Relaxed structures from a DFT study of SiICH2CHCH2 adsorbed on Si-terminated IrSi(011) (axes b < a < c)

They can include metastable forms and reference structures, such as a clean host or a free molecule. Learned potentials proposed many of the starting structures, and made any amorphous part.

A slab (C3H5IIr48Si49), relaxed in rev-vdW-DF2 with the first 48 atoms held:
106
Lattice="13.176 0 0 -5.5698 11.9409 0 0 0 25" pbc="T T F"
Si 6.923 2.416 6
Si -0.296 2.818 6
Si 2.237 5.401 6
Si 8.194 5.803 6
Si -2.449 8.386 6
Si 3.507 8.788 6
Si 6.04 11.371 6
Si -1.179 11.774 6
Ir 0.398 0.6 6.788
Ir 4.62 2.107 6.788
Ir 8.888 3.585 6.788
Ir -0.066 5.092 6.788
Ir 4.201 6.571 6.788
Ir 8.423 8.078 6.788
Ir -0.485 9.556 6.788
Ir 3.737 11.063 6.788
Ir 6.696 0.194 7.05
Ir 10.963 1.672 7.05
Ir 2.009 3.179 7.05
Ir 6.277 4.657 7.05
Ir -2.677 6.164 7.05
Ir 1.59 7.643 7.05
Ir 5.812 9.15 7.05
Ir -3.096 10.628 7.05
Si 2.703 0.961 7.837
Si 8.66 1.364 7.837
Si 11.193 3.947 7.837
Si 3.973 4.349 7.837
Si 6.506 6.932 7.837
Si -0.713 7.334 7.837
Si 1.82 9.917 7.837
Si 7.777 10.319 7.837
Si 12.434 0.724 8.916
Si 5.215 1.126 8.916
Si 7.747 3.709 8.916
Si 0.528 4.111 8.916
Si 3.061 6.694 8.916
Si 9.018 7.096 8.916
Si -1.625 9.68 8.916
Si 4.331 10.082 8.916
Ir 10.131 0.415 9.704
Ir 1.222 1.894 9.704
Ir 5.444 3.401 9.704
Ir 9.712 4.879 9.704
Ir 0.758 6.386 9.704
Ir 5.025 7.864 9.704
Ir -3.929 9.371 9.704
Ir 0.339 10.849 9.704
Ir -1.369 2.972 9.899
Ir 2.83 4.476 9.905
Ir 2.431 8.947 9.91
Ir 6.633 10.456 9.915
Ir -2.261 11.922 9.904
Ir 7.547 1.528 9.965
Ir 7.105 5.955 9.951
Ir -1.849 7.466 9.96
Si 3.496 2.264 10.724
Si 9.541 2.665 10.687
Si -1.179 5.248 10.736
Si 4.794 5.641 10.713
Si 7.303 8.252 10.717
Si 0.153 8.62 10.709
Si -4.553 11.605 10.727
Si 2.613 11.224 10.758
Si 0.065 2.1 11.876
Si 6.067 2.443 11.85
Si 8.627 5.038 11.865
Si 1.445 5.427 11.876
Si 3.904 8.069 11.876
Si -3.261 8.429 11.868
Si -0.788 11.051 11.881
Si 5.218 11.406 11.883
Ir 10.906 1.808 12.523
Ir 1.606 7.76 12.55
Ir 6.802 0.219 12.622
Ir 2.12 3.223 12.571
Ir 5.934 9.207 12.598
Ir -3.102 10.769 12.566
Ir 6.336 4.771 12.707
Ir -2.625 6.221 12.682
Ir 7.957 7.283 12.739
Ir -1.015 8.775 12.737
Ir 4.156 1.307 12.762
Ir 8.281 2.742 12.818
Ir -0.551 4.278 12.771
Ir 3.7 5.795 12.796
Ir 3.289 10.252 12.805
Ir 7.458 11.797 12.77
Si 1.82 1.017 13.408
Si -0.266 6.545 13.372
Si 5.627 7.008 13.421
Si 8.192 9.56 13.385
Si 0.939 9.946 13.405
Si 9.082 0.573 13.461
Si 4.349 3.568 13.498
Si 10.345 3.924 13.618
Si 7.339 3.891 14.622
C 10.077 6.182 14.816
H 9.116 6.708 14.947
C 9.965 4.733 15.321
H -2.337 6.768 15.345
C 8.603 4.403 15.947
H 10.777 4.504 16.033
I 5.321 3.051 16.104
H 8.677 3.507 16.59
H 8.228 5.225 16.582

A slab (C3H5IIr48Si49), relaxed in rev-vdW-DF2 with the first 48 atoms held:
106
Lattice="13.176 0 0 -5.5698 11.9409 0 0 0 25" pbc="T T F"
Si 6.923 2.416 6
Si -0.296 2.818 6
Si 2.237 5.401 6
Si 8.194 5.803 6
Si -2.449 8.386 6
Si 3.507 8.788 6
Si 6.04 11.371 6
Si -1.179 11.774 6
Ir 0.398 0.6 6.788
Ir 4.62 2.107 6.788
Ir 8.888 3.585 6.788
Ir -0.066 5.092 6.788
Ir 4.201 6.571 6.788
Ir 8.423 8.078 6.788
Ir -0.485 9.556 6.788
Ir 3.737 11.063 6.788
Ir 6.696 0.194 7.05
Ir 10.963 1.672 7.05
Ir 2.009 3.179 7.05
Ir 6.277 4.657 7.05
Ir -2.677 6.164 7.05
Ir 1.59 7.643 7.05
Ir 5.812 9.15 7.05
Ir -3.096 10.628 7.05
Si 2.703 0.961 7.837
Si 8.66 1.364 7.837
Si 11.193 3.947 7.837
Si 3.973 4.349 7.837
Si 6.506 6.932 7.837
Si -0.713 7.334 7.837
Si 1.82 9.917 7.837
Si 7.777 10.319 7.837
Si 12.434 0.724 8.916
Si 5.215 1.126 8.916
Si 7.747 3.709 8.916
Si 0.528 4.111 8.916
Si 3.061 6.694 8.916
Si 9.018 7.096 8.916
Si -1.625 9.68 8.916
Si 4.331 10.082 8.916
Ir 10.131 0.415 9.704
Ir 1.222 1.894 9.704
Ir 5.444 3.401 9.704
Ir 9.712 4.879 9.704
Ir 0.758 6.386 9.704
Ir 5.025 7.864 9.704
Ir -3.929 9.371 9.704
Ir 0.339 10.849 9.704
Ir -1.371 2.971 9.904
Ir 2.825 4.489 9.893
Ir 7.101 5.952 9.946
Ir -1.855 7.466 9.9
Ir 2.424 8.943 9.908
Ir 6.632 10.452 9.913
Ir 3.328 0.023 9.985
Ir 7.544 1.527 9.954
Si 3.502 2.312 10.71
Si 9.535 2.653 10.688
Si -1.172 5.251 10.723
Si 4.796 5.638 10.7
Si 7.302 8.248 10.726
Si 0.129 8.602 10.718
Si 2.634 11.214 10.731
Si -4.56 11.597 10.737
Si 8.565 5.046 11.848
Si 0.046 2.074 11.88
Si 6.026 2.421 11.863
Si 1.418 5.405 11.872
Si 3.892 8.059 11.869
Si -3.276 8.405 11.877
Si -0.82 10.963 11.868
Si 5.215 11.398 11.882
Ir 6.804 0.17 12.53
Ir 2.141 3.187 12.518
Ir -2.561 6.184 12.533
Ir 1.585 7.741 12.538
Ir 10.886 1.81 12.55
Ir 5.932 9.189 12.592
Ir -3.144 10.716 12.592
Ir 4.151 1.154 12.749
Ir 6.29 4.732 12.691
Ir 7.953 7.239 12.746
Ir -0.534 4.26 12.772
Ir 3.67 5.789 12.753
Ir -1.033 8.751 12.777
Ir 3.286 10.231 12.792
Ir 7.442 11.784 12.776
Ir 8.259 2.74 12.856
Si 9.058 0.552 13.445
Si 1.804 1.006 13.408
Si 10.313 3.982 13.439
Si -0.302 6.53 13.405
Si 5.609 6.98 13.407
Si 8.176 9.513 13.415
Si 0.949 9.909 13.4
Si 4.278 3.589 13.588
Si 7.209 3.848 14.646
C 4.78 1.393 14.821
H 5.821 1.045 14.884
C 4.664 2.834 15.308
H 4.137 0.676 15.351
H 3.785 2.972 15.959
C 5.939 3.361 15.974
I 9.144 4.84 16.062
H 5.74 4.3 16.523
H 6.364 2.644 16.697

A slab (C3H5IIr48Si49), relaxed in rev-vdW-DF2 with the first 48 atoms held:
106
Lattice="13.176 0 0 -5.5698 11.9409 0 0 0 25" pbc="T T F"
Si 6.923 2.416 6
Si -0.296 2.818 6
Si 2.237 5.401 6
Si 8.194 5.803 6
Si -2.449 8.386 6
Si 3.507 8.788 6
Si 6.04 11.371 6
Si -1.179 11.774 6
Ir 0.398 0.6 6.788
Ir 4.62 2.107 6.788
Ir 8.888 3.585 6.788
Ir -0.066 5.092 6.788
Ir 4.201 6.571 6.788
Ir 8.423 8.078 6.788
Ir -0.485 9.556 6.788
Ir 3.737 11.063 6.788
Ir 6.696 0.194 7.05
Ir 10.963 1.672 7.05
Ir 2.009 3.179 7.05
Ir 6.277 4.657 7.05
Ir -2.677 6.164 7.05
Ir 1.59 7.643 7.05
Ir 5.812 9.15 7.05
Ir -3.096 10.628 7.05
Si 2.703 0.961 7.837
Si 8.66 1.364 7.837
Si 11.193 3.947 7.837
Si 3.973 4.349 7.837
Si 6.506 6.932 7.837
Si -0.713 7.334 7.837
Si 1.82 9.917 7.837
Si 7.777 10.319 7.837
Si 12.434 0.724 8.916
Si 5.215 1.126 8.916
Si 7.747 3.709 8.916
Si 0.528 4.111 8.916
Si 3.061 6.694 8.916
Si 9.018 7.096 8.916
Si -1.625 9.68 8.916
Si 4.331 10.082 8.916
Ir 10.131 0.415 9.704
Ir 1.222 1.894 9.704
Ir 5.444 3.401 9.704
Ir 9.712 4.879 9.704
Ir 0.758 6.386 9.704
Ir 5.025 7.864 9.704
Ir -3.929 9.371 9.704
Ir 0.339 10.849 9.704
Ir 3.312 0 9.92
Ir 7.519 1.506 9.914
Ir -1.377 2.968 9.906
Ir 2.858 4.506 9.941
Ir 7.113 5.955 9.91
Ir -1.852 7.47 9.904
Ir 6.64 10.461 9.894
Ir 2.421 8.946 9.958
Si 9.51 2.646 10.74
Si -1.177 5.255 10.719
Si 7.316 8.243 10.718
Si 0.114 8.63 10.722
Si 2.623 11.242 10.729
Si -4.554 11.604 10.734
Si 3.502 2.278 10.761
Si 4.826 5.647 10.752
Si 0.12 2.123 11.88
Si 6.122 2.497 11.885
Si 8.567 5.094 11.877
Si 1.445 5.47 11.862
Si 3.942 8.054 11.893
Si -3.235 8.449 11.882
Si -0.775 11.084 11.879
Si 5.251 11.443 11.872
Ir 5.967 9.225 12.523
Ir 6.839 0.279 12.591
Ir 10.979 1.837 12.591
Ir 2.154 3.26 12.621
Ir 6.249 4.833 12.578
Ir -2.549 6.225 12.556
Ir -3.075 10.777 12.579
Ir 1.647 7.78 12.72
Ir 4.192 1.328 12.818
Ir 8.361 2.862 12.791
Ir -0.499 4.317 12.751
Ir 7.98 7.281 12.759
Ir -0.982 8.815 12.802
Ir 3.307 10.27 12.764
Ir 7.491 11.816 12.793
Ir 3.679 5.828 13.008
Si 9.102 0.61 13.399
Si 1.854 1.034 13.415
Si 10.338 4.027 13.409
Si 8.197 9.57 13.399
Si 0.962 10.027 13.426
Si 4.416 3.59 13.475
Si -0.345 6.581 13.487
Si 5.71 7.03 13.608
Si 2.481 6.882 14.692
H 4.852 9.263 15.574
C 5.78 7.323 15.681
H 6.79 7.743 15.731
C 4.706 8.217 15.863
I 0.33 6.062 16.12
H 5.685 6.319 16.113
C 3.38 7.782 16.216
H 2.697 8.594 16.503
H 3.369 6.974 16.965

A slab (C3H5IIr48Si49), relaxed in rev-vdW-DF2 with the first 48 atoms held:
106
Lattice="13.176 0 0 -5.5698 11.9409 0 0 0 25" pbc="T T F"
Si 6.923 2.416 6
Si -0.296 2.818 6
Si 2.237 5.401 6
Si 8.194 5.803 6
Si -2.449 8.386 6
Si 3.507 8.788 6
Si 6.04 11.371 6
Si -1.179 11.774 6
Ir 0.398 0.6 6.788
Ir 4.62 2.107 6.788
Ir 8.888 3.585 6.788
Ir -0.066 5.092 6.788
Ir 4.201 6.571 6.788
Ir 8.423 8.078 6.788
Ir -0.485 9.556 6.788
Ir 3.737 11.063 6.788
Ir 6.696 0.194 7.05
Ir 10.963 1.672 7.05
Ir 2.009 3.179 7.05
Ir 6.277 4.657 7.05
Ir -2.677 6.164 7.05
Ir 1.59 7.643 7.05
Ir 5.812 9.15 7.05
Ir -3.096 10.628 7.05
Si 2.703 0.961 7.837
Si 8.66 1.364 7.837
Si 11.193 3.947 7.837
Si 3.973 4.349 7.837
Si 6.506 6.932 7.837
Si -0.713 7.334 7.837
Si 1.82 9.917 7.837
Si 7.777 10.319 7.837
Si 12.434 0.724 8.916
Si 5.215 1.126 8.916
Si 7.747 3.709 8.916
Si 0.528 4.111 8.916
Si 3.061 6.694 8.916
Si 9.018 7.096 8.916
Si -1.625 9.68 8.916
Si 4.331 10.082 8.916
Ir 10.131 0.415 9.704
Ir 1.222 1.894 9.704
Ir 5.444 3.401 9.704
Ir 9.712 4.879 9.704
Ir 0.758 6.386 9.704
Ir 5.025 7.864 9.704
Ir -3.929 9.371 9.704
Ir 0.339 10.849 9.704
Ir 3.314 0.001 9.925
Ir -1.366 2.987 9.902
Ir 2.81 4.458 9.893
Ir 7.123 5.962 9.884
Ir -1.853 7.474 9.91
Ir 2.438 8.96 9.908
Ir 6.634 10.434 9.936
Ir 7.545 1.52 9.965
Si 4.828 5.649 10.588
Si 9.524 2.665 10.693
Si 0.124 8.64 10.722
Si -4.552 11.599 10.746
Si 3.517 2.261 10.784
Si -1.191 5.267 10.751
Si 2.617 11.225 10.77
Si 7.28 8.22 10.851
Si 8.621 5.184 11.806
Si 1.382 5.451 11.846
Si 0.096 2.126 11.882
Si 6.094 2.463 11.901
Si 3.982 8.088 11.921
Si -3.269 8.476 11.894
Si -0.782 11.143 11.906
Si 5.259 11.373 11.898
Ir 6.319 4.801 12.438
Ir 10.932 1.826 12.507
Ir 3.627 5.799 12.519
Ir 1.609 7.807 12.506
Ir 2.145 3.256 12.581
Ir -2.512 6.269 12.61
Ir -3.087 10.814 12.614
Ir 6.846 0.285 12.657
Ir -0.495 4.325 12.819
Ir -1.009 8.848 12.78
Ir 5.939 9.177 12.768
Ir 3.31 10.268 12.831
Ir 7.474 11.827 12.794
Ir 4.209 1.418 12.88
Ir 8.358 2.853 12.938
Ir 7.998 7.303 12.947
Si 10.38 4.016 13.337
Si 1.846 1.062 13.426
Si -0.254 6.629 13.421
Si 0.964 9.99 13.392
Si 9.107 0.602 13.453
Si 8.202 9.612 13.464
Si 4.335 3.798 13.647
Si 5.541 6.824 13.688
Si 7.264 4.19 14.516
C 4.734 4.522 15.433
C 4.905 6.088 15.403
H 3.92 6.564 15.543
I 8.637 6.137 15.596
C 6.023 3.814 15.897
H 5.882 2.721 15.955
H 3.906 4.269 16.12
H 5.535 6.405 16.253
H 6.381 4.176 16.874
